Orthorhombic ScCuSTe from first principles

The formula and the starting structure were drawn at random, so another structure may well be more stable.

Method
We optimised the atoms and lattice with plane-wave r2SCAN in VASP, keeping the symmetry. We then ran the hybrid HSE06 (PySCF) on the result. For comparison we relaxed it with PBEsol (VASP) and the machine-learned potential PET-OMat-S.

Computing times, on virtual CPUs of a shared Intel Xeon server
Method | k-points | One run
r2SCAN (VASP) | 8×7×7 | not given
r2SCAN (GPAW) | 8×7×7 | 3.1 min on 2 CPUs
PBEsol (VASP) | 8×7×7 | not given
rSCAN (GPAW) | 8×7×7 | 2.6 min on 2 CPUs
HSE06 (PySCF) | 4×4×4 | not given
PET-OMat-S | n/a | under 1 s on 1 CPU
One run is the wall time to compute the 4-atom cell from scratch, at fixed geometry with those k-points, plus any analysis of its bands, orbitals and charges, which differs between methods.

Spin-orbit coupling is left out of the properties listed below, though the crystal holds Te. The formation energy's elemental references include the S8 molecule.

Structure
The crystal is orthorhombic, Pmm2 (No. 25), with a = 4.029 Å, b = 4.803 Å, c = 4.489 Å. Its sites are S 1c (1/2, 0, 0.299); Sc 1d (1/2, 1/2, 0.392); Cu 1a (0, 0, 0.561); Te 1b (0, 1/2, 0.855). Sc has 2 S at 2.44 and 4 Te at 2.89 to 3.14 Å; Cu has 2 S at 2.33 and 2 Te at 2.74 Å.

Properties
Property | r2SCAN | HSE06 | PBEsol | PET-OMat-S
Band gap (eV) | 0.00 | 0.15 | 0.00 | n/a
Formation energy (eV/atom) | −1.103 | n/a | −0.968 | −0.941
Volume per atom (Å³) | 21.72 | n/a | 20.66 | 22.18
Bulk modulus (GPa) | n/a | n/a | 59 | 35
Shear modulus (GPa) | n/a | n/a | 37 | 22
Debye temperature from elasticity (K) | n/a | n/a | 317 | 247
Highest TO phonon at Γ (cm⁻¹) | 379 | n/a | 400 | 377

It has no band gap in r2SCAN.

Stability
At 0 K, r2SCAN finds no imaginary vibration at the zone centre.